Relaxed structures from a DFT study of these cases:
- Cl in place of one Ta atom 3.3 Å below the N-terminated ε-TaN(10-11) surface
- Cl in place of one Ta atom 3.7 Å below the N-terminated ε-TaN(10-11) surface

They can include metastable forms, forms that only their symmetry keeps from distorting, and reference structures, such as a clean host or a free molecule. Many lattices were held, and may come from another functional. Learned potentials proposed many of the starting structures, and made any amorphous part.

A slab (1 Cl, 45 N and 44 Ta atoms), relaxed in rev-vdW-DF2 with the first 33 atoms held:
90
Lattice="9.488 0 0 -3.4012 8.8574 0 0 0 25.2" pbc="T T F"
N 0.359 2.33 5.5
N 5.551 5.282 5.5
N 1.255 8.235 5.5
Ta 6.535 0.306 6.053
Ta 2.239 3.258 6.053
Ta -2.057 6.211 6.053
Ta 0.359 0.523 6.462
N 7.238 2.316 6.462
Ta 5.551 3.475 6.462
N 2.942 5.268 6.462
Ta 1.254 6.428 6.462
N -1.355 8.221 6.462
Ta 3.671 0.74 6.87
Ta -0.625 3.692 6.87
Ta 4.566 6.645 6.87
N 3.864 2.828 7.423
N -0.433 5.78 7.423
N 4.759 8.732 7.423
N 5.551 0.68 7.949
N 1.254 3.633 7.949
N 6.446 6.585 7.949
Ta 7.431 1.608 8.502
Ta 3.134 4.561 8.502
Ta -1.162 7.513 8.502
N 2.942 0.666 8.91
Ta 1.254 1.825 8.91
N -1.355 3.619 8.91
Ta 6.446 4.778 8.91
N 3.837 6.571 8.91
Ta 2.15 7.73 8.91
Ta 4.566 2.043 9.318
Ta 0.27 4.995 9.318
Ta 5.462 7.948 9.318
N -0.434 1.182 9.871
N 4.766 4.13 9.882
N 0.468 7.081 9.874
N 6.443 1.985 10.409
N 2.152 4.929 10.403
N -2.145 7.882 10.398
Ta -0.262 8.816 10.946
Ta 8.321 2.919 10.955
Ta 4.039 5.864 10.958
Ta 6.446 0.173 11.352
N 3.845 1.969 11.364
Ta 2.158 3.124 11.356
N -0.462 4.926 11.362
Ta -2.149 6.08 11.358
N 4.729 7.878 11.359
Ta 0.267 0.394 11.757
Ta 5.47 3.362 11.807
Ta 1.171 6.294 11.772
N 0.464 2.488 12.31
N 1.369 8.379 12.317
N 5.671 5.443 12.354
N 2.154 0.321 12.825
N 3.049 6.226 12.846
N 7.341 3.295 12.875
Ta 4.037 1.254 13.409
Ta -0.273 4.211 13.424
Ta 4.928 7.18 13.417
N 9.029 0.317 13.786
Ta 7.345 1.472 13.806
N 4.749 3.279 13.839
Ta 3.048 4.419 13.802
N 0.435 6.215 13.8
Ta -1.26 7.379 13.795
Ta 1.155 1.677 14.192
Ta 2.071 7.582 14.229
Ta 6.385 4.712 14.352
N 1.363 3.768 14.743
N 6.534 6.766 14.698
N 5.644 0.805 14.759
N 3.029 1.585 15.254
N -1.199 4.537 15.346
N 4.002 7.487 15.36
Ta 0.711 5.523 15.828
Ta 4.93 2.579 15.9
Ta 6.078 8.453 15.892
N 0.408 1.666 16.205
Ta 8.162 2.684 16.17
N 5.438 4.524 16.24
N 1.321 7.489 16.237
Ta -0.371 8.609 16.216
Ta 3.848 5.597 16.271
Ta 6.369 0.056 16.617
Ta 2.066 3.005 16.551
N 6.54 1.967 17.108
N 2.159 4.874 17.149
N -1.962 8.031 17.103
Cl 3.795 7.415 18.381

A slab (1 Cl, 45 N and 44 Ta atoms), relaxed in rev-vdW-DF2 with the first 33 atoms held:
90
Lattice="9.488 0 0 -3.4012 8.8574 0 0 0 25.2" pbc="T T F"
N 0.359 2.33 5.5
N 5.551 5.282 5.5
N 1.255 8.235 5.5
Ta 6.535 0.306 6.053
Ta 2.239 3.258 6.053
Ta -2.057 6.211 6.053
Ta 0.359 0.523 6.462
N 7.238 2.316 6.462
Ta 5.551 3.475 6.462
N 2.942 5.268 6.462
Ta 1.254 6.428 6.462
N -1.355 8.221 6.462
Ta 3.671 0.74 6.87
Ta -0.625 3.692 6.87
Ta 4.566 6.645 6.87
N 3.864 2.828 7.423
N -0.433 5.78 7.423
N 4.759 8.732 7.423
N 5.551 0.68 7.949
N 1.254 3.633 7.949
N 6.446 6.585 7.949
Ta 7.431 1.608 8.502
Ta 3.134 4.561 8.502
Ta -1.162 7.513 8.502
N 2.942 0.666 8.91
Ta 1.254 1.825 8.91
N -1.355 3.619 8.91
Ta 6.446 4.778 8.91
N 3.837 6.571 8.91
Ta 2.15 7.73 8.91
Ta 4.566 2.043 9.318
Ta 0.27 4.995 9.318
Ta 5.462 7.948 9.318
N -0.432 1.18 9.871
N 4.765 4.13 9.882
N 0.468 7.081 9.875
N 6.444 1.984 10.408
N 2.151 4.93 10.402
N -2.146 7.882 10.4
Ta -0.262 8.815 10.949
Ta 8.323 2.919 10.952
Ta 4.038 5.866 10.958
Ta 2.157 3.121 11.348
Ta 6.444 0.175 11.357
N 3.844 1.966 11.363
N -0.461 4.926 11.36
Ta -2.147 6.08 11.363
N 4.727 7.88 11.359
Ta 0.27 0.393 11.762
Ta 5.472 3.36 11.804
Ta 1.169 6.295 11.776
N 0.469 2.484 12.304
N 5.67 5.442 12.35
N 1.363 8.378 12.322
N 2.152 0.317 12.834
N 3.046 6.226 12.84
N 7.346 3.293 12.867
Ta 4.029 1.251 13.41
Ta -0.26 4.206 13.415
Ta 4.929 7.187 13.415
N 9.023 0.328 13.793
Ta 7.336 1.472 13.8
N 4.75 3.272 13.824
Ta 3.052 4.415 13.792
N 0.437 6.205 13.825
Ta -1.26 7.377 13.812
Ta 1.15 1.691 14.197
Ta 2.054 7.567 14.234
Ta 6.396 4.714 14.342
N 6.523 6.782 14.711
N 5.653 0.797 14.755
N 1.373 3.775 14.754
N 3.024 1.588 15.257
N -1.202 4.547 15.277
N 3.967 7.488 15.337
Ta 4.934 2.585 15.892
Ta 0.674 5.495 15.876
Ta 6.017 8.492 15.916
N 0.396 1.708 16.209
Ta 8.155 2.732 16.249
N 5.47 4.507 16.212
Ta 3.874 5.597 16.177
Ta -0.379 8.616 16.236
N 1.332 7.484 16.302
Ta 6.352 0.108 16.564
Ta 2.093 2.991 16.562
N 6.506 1.98 17.133
N 2.279 4.88 17.096
N -1.988 8.078 17.102
Cl -0.48 4.347 18.063

A slab (1 Cl, 45 N and 44 Ta atoms), relaxed in rev-vdW-DF2 with the first 33 atoms held:
90
Lattice="9.488 0 0 -3.4012 8.8574 0 0 0 25.2" pbc="T T F"
N 0.359 2.33 5.5
N 5.551 5.282 5.5
N 1.255 8.235 5.5
Ta 6.535 0.306 6.053
Ta 2.239 3.258 6.053
Ta -2.057 6.211 6.053
Ta 0.359 0.523 6.462
N 7.238 2.316 6.462
Ta 5.551 3.475 6.462
N 2.942 5.268 6.462
Ta 1.254 6.428 6.462
N -1.355 8.221 6.462
Ta 3.671 0.74 6.87
Ta -0.625 3.692 6.87
Ta 4.566 6.645 6.87
N 3.864 2.828 7.423
N -0.433 5.78 7.423
N 4.759 8.732 7.423
N 5.551 0.68 7.949
N 1.254 3.633 7.949
N 6.446 6.585 7.949
Ta 7.431 1.608 8.502
Ta 3.134 4.561 8.502
Ta -1.162 7.513 8.502
N 2.942 0.666 8.91
Ta 1.254 1.825 8.91
N -1.355 3.619 8.91
Ta 6.446 4.778 8.91
N 3.837 6.571 8.91
Ta 2.15 7.73 8.91
Ta 4.566 2.043 9.318
Ta 0.27 4.995 9.318
Ta 5.462 7.948 9.318
N -0.43 1.181 9.875
N 4.765 4.131 9.876
N 0.467 7.082 9.881
N 6.445 1.979 10.406
N 2.15 4.933 10.404
N -2.142 7.888 10.405
Ta 4.033 5.869 10.946
Ta 8.329 2.919 10.955
Ta -0.265 8.823 10.953
Ta 6.437 0.167 11.346
N 3.837 1.974 11.369
Ta 2.152 3.129 11.36
N -0.451 4.921 11.382
Ta -2.125 6.095 11.386
N 4.732 7.881 11.358
Ta 0.281 0.404 11.763
Ta 5.469 3.353 11.773
Ta 1.163 6.291 11.783
N 0.473 2.492 12.331
N 5.667 5.44 12.318
N 1.353 8.381 12.306
N 3.056 6.231 12.839
N 2.16 0.323 12.874
N 7.349 3.281 12.855
Ta 4.026 1.263 13.425
Ta 4.95 7.169 13.39
Ta -0.263 4.211 13.454
N 9.038 0.318 13.762
Ta 7.343 1.465 13.801
N 4.748 3.291 13.805
Ta 3.04 4.437 13.817
N 0.431 6.216 13.841
Ta -1.247 7.376 13.82
Ta 1.163 1.694 14.235
Ta 6.371 4.659 14.223
Ta 2.059 7.572 14.216
N 5.625 0.805 14.738
N 1.341 3.799 14.796
N 6.56 6.742 14.773
N 3.965 7.528 15.226
N 3.067 1.686 15.279
N -1.252 4.502 15.378
Ta 4.901 2.664 15.84
Ta 0.684 5.606 15.935
Ta 5.772 8.59 15.906
Ta 8.102 2.623 16.2
Ta 3.768 5.686 16.24
N 0.408 1.633 16.309
N 5.549 4.65 16.268
N 1.604 7.413 16.362
Ta 6.349 0.065 16.492
Ta 2.107 3.011 16.529
Ta 7.041 6.009 16.65
N 6.412 1.981 17.117
N 2.234 4.885 17.175
N 6.025 7.409 17.439
Cl -0.581 5.781 18.192

A slab (1 Cl, 45 N and 44 Ta atoms), relaxed in rev-vdW-DF2 with the first 33 atoms held:
90
Lattice="9.488 0 0 -3.4012 8.8574 0 0 0 25.2" pbc="T T F"
N 0.359 2.33 5.5
N 5.551 5.282 5.5
N 1.255 8.235 5.5
Ta 6.535 0.306 6.053
Ta 2.239 3.258 6.053
Ta -2.057 6.211 6.053
Ta 0.359 0.523 6.462
N 7.238 2.316 6.462
Ta 5.551 3.475 6.462
N 2.942 5.268 6.462
Ta 1.254 6.428 6.462
N -1.355 8.221 6.462
Ta 3.671 0.74 6.87
Ta -0.625 3.692 6.87
Ta 4.566 6.645 6.87
N 3.864 2.828 7.423
N -0.433 5.78 7.423
N 4.759 8.732 7.423
N 5.551 0.68 7.949
N 1.254 3.633 7.949
N 6.446 6.585 7.949
Ta 7.431 1.608 8.502
Ta 3.134 4.561 8.502
Ta -1.162 7.513 8.502
N 2.942 0.666 8.91
Ta 1.254 1.825 8.91
N -1.355 3.619 8.91
Ta 6.446 4.778 8.91
N 3.837 6.571 8.91
Ta 2.15 7.73 8.91
Ta 4.566 2.043 9.318
Ta 0.27 4.995 9.318
Ta 5.462 7.948 9.318
N -0.433 1.183 9.875
N 4.765 4.131 9.872
N 0.464 7.074 9.866
N 6.443 1.969 10.406
N 2.151 4.914 10.405
N -2.147 7.885 10.419
Ta 4.042 5.866 10.947
Ta -0.27 8.827 10.948
Ta 8.312 2.924 10.956
N 3.86 1.992 11.341
Ta -2.154 6.073 11.342
Ta 6.431 0.161 11.37
Ta 2.137 3.101 11.361
N -0.468 4.93 11.389
N 4.725 7.872 11.354
Ta 0.261 0.411 11.776
Ta 5.468 3.356 11.771
Ta 1.18 6.279 11.78
N 0.424 2.51 12.326
N 5.671 5.442 12.337
N 1.325 8.373 12.345
N 2.135 0.525 12.728
N 3.084 6.232 12.823
N 7.322 3.273 12.856
Ta 4.006 1.294 13.366
Ta -0.276 4.201 13.449
Ta 4.92 7.159 13.433
N 9.044 0.287 13.835
Ta 7.336 1.454 13.804
N 4.694 3.251 13.81
Ta 3.009 4.427 13.803
N 0.67 6.022 13.813
Ta 1.14 1.682 14.194
Ta 2.07 7.553 14.207
Ta 6.302 4.607 14.262
Cl -0.948 7.68 14.47
N 5.616 0.799 14.744
N 1.345 3.718 14.788
N 6.298 6.64 14.942
N 2.996 1.523 15.274
N -1.289 4.575 15.341
N 3.864 7.487 15.282
Ta 4.907 2.563 15.891
Ta 0.675 5.551 15.895
Ta 5.75 8.527 15.94
Ta 8.148 2.672 16.213
Ta 3.869 5.618 16.222
N 0.414 1.609 16.285
N 5.552 4.501 16.331
N 1.291 7.566 16.326
Ta -0.442 8.645 16.478
Ta 6.348 0.091 16.555
Ta 2.042 2.999 16.582
Ta 7.141 5.972 16.573
N 6.513 1.99 17.113
N 2.223 4.925 17.119
N -2.159 7.896 17.168

A slab (1 Cl, 45 N and 44 Ta atoms), relaxed in rev-vdW-DF2 with the first 33 atoms held:
90
Lattice="9.488 0 0 -3.4012 8.8574 0 0 0 25.2" pbc="T T F"
N 0.359 2.33 5.5
N 5.551 5.282 5.5
N 1.255 8.235 5.5
Ta 6.535 0.306 6.053
Ta 2.239 3.258 6.053
Ta -2.057 6.211 6.053
Ta 0.359 0.523 6.462
N 7.238 2.316 6.462
Ta 5.551 3.475 6.462
N 2.942 5.268 6.462
Ta 1.254 6.428 6.462
N -1.355 8.221 6.462
Ta 3.671 0.74 6.87
Ta -0.625 3.692 6.87
Ta 4.566 6.645 6.87
N 3.864 2.828 7.423
N -0.433 5.78 7.423
N 4.759 8.732 7.423
N 5.551 0.68 7.949
N 1.254 3.633 7.949
N 6.446 6.585 7.949
Ta 7.431 1.608 8.502
Ta 3.134 4.561 8.502
Ta -1.162 7.513 8.502
N 2.942 0.666 8.91
Ta 1.254 1.825 8.91
N -1.355 3.619 8.91
Ta 6.446 4.778 8.91
N 3.837 6.571 8.91
Ta 2.15 7.73 8.91
Ta 4.566 2.043 9.318
Ta 0.27 4.995 9.318
Ta 5.462 7.948 9.318
N -0.434 1.187 9.874
N 4.763 4.128 9.877
N 0.465 7.079 9.869
N 6.444 1.972 10.411
N 2.153 4.919 10.406
N -2.147 7.893 10.42
Ta -0.268 8.841 10.946
Ta 8.313 2.926 10.962
Ta 4.042 5.868 10.955
N 3.859 1.987 11.35
Ta -2.154 6.043 11.26
Ta 6.448 0.163 11.375
Ta 2.154 3.113 11.366
N -0.461 4.929 11.389
N 4.758 7.874 11.387
Ta 0.271 0.461 11.764
Ta 5.472 3.348 11.785
Ta 1.19 6.281 11.784
N 0.442 2.513 12.323
N 5.65 5.42 12.336
N 1.33 8.375 12.314
N 2.137 0.452 12.77
N 3.077 6.239 12.846
N 7.342 3.301 12.882
Ta 4.001 1.253 13.387
Ta -0.23 4.186 13.462
Cl -1.851 6.929 13.471
Ta 4.918 7.149 13.474
N 9.038 0.278 13.83
Ta 7.347 1.464 13.818
N 4.726 3.239 13.827
Ta 3.045 4.419 13.814
N 0.547 6.104 13.81
Ta 1.153 1.663 14.216
Ta 2.008 7.579 14.202
Ta 6.307 4.618 14.305
N 5.638 0.816 14.755
N 1.37 3.735 14.783
N 3.003 1.492 15.293
N -1.283 4.559 15.326
N 6.035 6.588 15.314
N 3.827 7.52 15.258
Ta 4.91 2.542 15.909
Ta 0.686 5.575 15.873
Ta 5.79 8.575 15.945
Ta 8.155 2.685 16.242
Ta 3.951 5.628 16.182
N 0.434 1.663 16.328
N 1.264 7.578 16.25
N 5.575 4.42 16.369
Ta -0.432 8.619 16.367
Ta 6.349 0.087 16.556
Ta 2.096 3.049 16.577
Ta -2.253 5.971 16.683
N 6.524 1.965 17.138
N 2.258 4.971 17.088
N -2.112 7.903 17.17

A slab (1 Cl, 45 N and 44 Ta atoms), relaxed in rev-vdW-DF2 with the first 33 atoms held:
90
Lattice="9.488 0 0 -3.4012 8.8574 0 0 0 25.2" pbc="T T F"
N 0.359 2.33 5.5
N 5.551 5.282 5.5
N 1.255 8.235 5.5
Ta 6.535 0.306 6.053
Ta 2.239 3.258 6.053
Ta -2.057 6.211 6.053
Ta 0.359 0.523 6.462
N 7.238 2.316 6.462
Ta 5.551 3.475 6.462
N 2.942 5.268 6.462
Ta 1.254 6.428 6.462
N -1.355 8.221 6.462
Ta 3.671 0.74 6.87
Ta -0.625 3.692 6.87
Ta 4.566 6.645 6.87
N 3.864 2.828 7.423
N -0.433 5.78 7.423
N 4.759 8.732 7.423
N 5.551 0.68 7.949
N 1.254 3.633 7.949
N 6.446 6.585 7.949
Ta 7.431 1.608 8.502
Ta 3.134 4.561 8.502
Ta -1.162 7.513 8.502
N 2.942 0.666 8.91
Ta 1.254 1.825 8.91
N -1.355 3.619 8.91
Ta 6.446 4.778 8.91
N 3.837 6.571 8.91
Ta 2.15 7.73 8.91
Ta 4.566 2.043 9.318
Ta 0.27 4.995 9.318
Ta 5.462 7.948 9.318
N -0.431 1.179 9.885
N 4.758 4.158 9.854
N 0.464 7.069 9.883
N 6.437 1.974 10.407
N 2.158 4.919 10.389
N -2.136 7.888 10.407
Ta 8.301 2.903 10.979
Ta 4.041 5.89 10.956
Ta -0.245 8.83 11.015
N 3.739 2.047 11.189
Ta 6.423 0.079 11.325
Ta 2.117 3.123 11.358
N -0.463 4.888 11.378
Ta -2.12 6.09 11.361
N 4.747 7.872 11.379
Ta 0.273 0.389 11.8
Ta 5.412 3.477 11.763
Ta 1.179 6.22 11.786
N 5.689 5.503 12.345
N 1.347 8.159 12.278
N 0.464 2.462 12.363
N 2.135 0.343 12.829
Cl 5.33 1.483 12.878
N 7.358 3.296 12.894
N 3.08 6.245 12.881
Ta -0.25 4.185 13.461
Ta 4.951 7.192 13.456
N 0.469 6.191 13.848
Ta -1.186 7.418 13.813
N 9.085 0.326 13.868
N 4.764 3.506 13.945
Ta 3.069 4.47 13.862
Ta 7.426 1.487 13.974
Ta 1.272 1.639 14.253
Ta 6.413 4.707 14.26
Ta 2.081 7.61 14.268
N 1.386 3.742 14.8
N 6.616 6.782 14.782
N 5.793 0.741 15.052
N -1.212 4.552 15.359
N 3.987 7.486 15.365
N 3.104 1.637 15.538
Ta 5.012 2.648 15.883
Ta 0.682 5.592 15.927
Ta 5.916 8.55 15.943
Ta -0.359 8.597 16.233
N 0.462 1.676 16.35
Ta 8.219 2.708 16.32
N 5.667 4.664 16.313
Ta 3.902 5.654 16.296
N 1.369 7.559 16.332
Ta 2.06 3.084 16.61
Ta -2.163 6.061 16.591
Ta 6.48 0.065 16.722
N 6.553 2.006 17.199
N 2.241 4.99 17.174
N -2 7.946 17.17

A slab (1 Cl, 45 N and 44 Ta atoms), relaxed in rev-vdW-DF2 with the first 33 atoms held:
90
Lattice="9.488 0 0 -3.4012 8.8574 0 0 0 25.2" pbc="T T F"
N 0.359 2.33 5.5
N 5.551 5.282 5.5
N 1.255 8.235 5.5
Ta 6.535 0.306 6.053
Ta 2.239 3.258 6.053
Ta -2.057 6.211 6.053
Ta 0.359 0.523 6.462
N 7.238 2.316 6.462
Ta 5.551 3.475 6.462
N 2.942 5.268 6.462
Ta 1.254 6.428 6.462
N -1.355 8.221 6.462
Ta 3.671 0.74 6.87
Ta -0.625 3.692 6.87
Ta 4.566 6.645 6.87
N 3.864 2.828 7.423
N -0.433 5.78 7.423
N 4.759 8.732 7.423
N 5.551 0.68 7.949
N 1.254 3.633 7.949
N 6.446 6.585 7.949
Ta 7.431 1.608 8.502
Ta 3.134 4.561 8.502
Ta -1.162 7.513 8.502
N 2.942 0.666 8.91
Ta 1.254 1.825 8.91
N -1.355 3.619 8.91
Ta 6.446 4.778 8.91
N 3.837 6.571 8.91
Ta 2.15 7.73 8.91
Ta 4.566 2.043 9.318
Ta 0.27 4.995 9.318
Ta 5.462 7.948 9.318
N -0.442 1.183 9.858
N 4.768 4.13 9.878
N 0.47 7.089 9.883
N 6.437 1.978 10.415
N 2.159 4.915 10.4
N -2.15 7.884 10.396
Ta 8.32 2.922 10.94
Ta 4.038 5.853 10.952
Ta -0.248 8.849 11.022
N 3.857 1.971 11.324
Ta -2.134 6.078 11.347
Ta 6.406 0.169 11.375
Ta 2.182 3.101 11.353
N -0.447 4.925 11.359
N 4.695 7.866 11.352
Ta 0.218 0.376 11.743
Ta 5.435 3.318 11.811
Ta 1.195 6.288 11.778
N 0.459 2.486 12.281
N 5.68 5.444 12.312
N 1.363 8.325 12.327
N 1.996 0.265 12.757
N 7.364 3.304 12.827
N 3.076 6.222 12.867
Ta -0.223 4.222 13.407
Ta 4.941 7.163 13.41
N 9.01 0.308 13.8
Ta 7.374 1.499 13.809
Ta 3.133 4.416 13.826
N 0.477 6.236 13.824
Ta -1.231 7.381 13.769
N 4.878 3.36 13.854
Ta 1.107 1.674 14.135
Ta 6.432 4.681 14.208
Ta 2.098 7.642 14.207
Cl 3.471 1.32 14.468
N 1.407 3.761 14.747
N 6.598 6.757 14.757
N 5.846 0.785 14.884
N -1.181 4.565 15.313
N 3.987 7.481 15.295
Ta 5.063 2.585 15.841
Ta 0.716 5.593 15.875
Ta 5.918 8.523 15.886
N 0.496 1.657 16.233
Ta 8.249 2.691 16.21
Ta 3.941 5.663 16.234
N 5.675 4.609 16.279
N 1.375 7.598 16.304
Ta -0.356 8.645 16.346
Ta 6.52 0.058 16.619
Ta 2.121 3.006 16.604
Ta -2.166 6.043 16.562
N 3.528 1.707 17.12
N 6.65 1.965 17.141
N 2.305 4.923 17.121
N -2.023 7.924 17.159
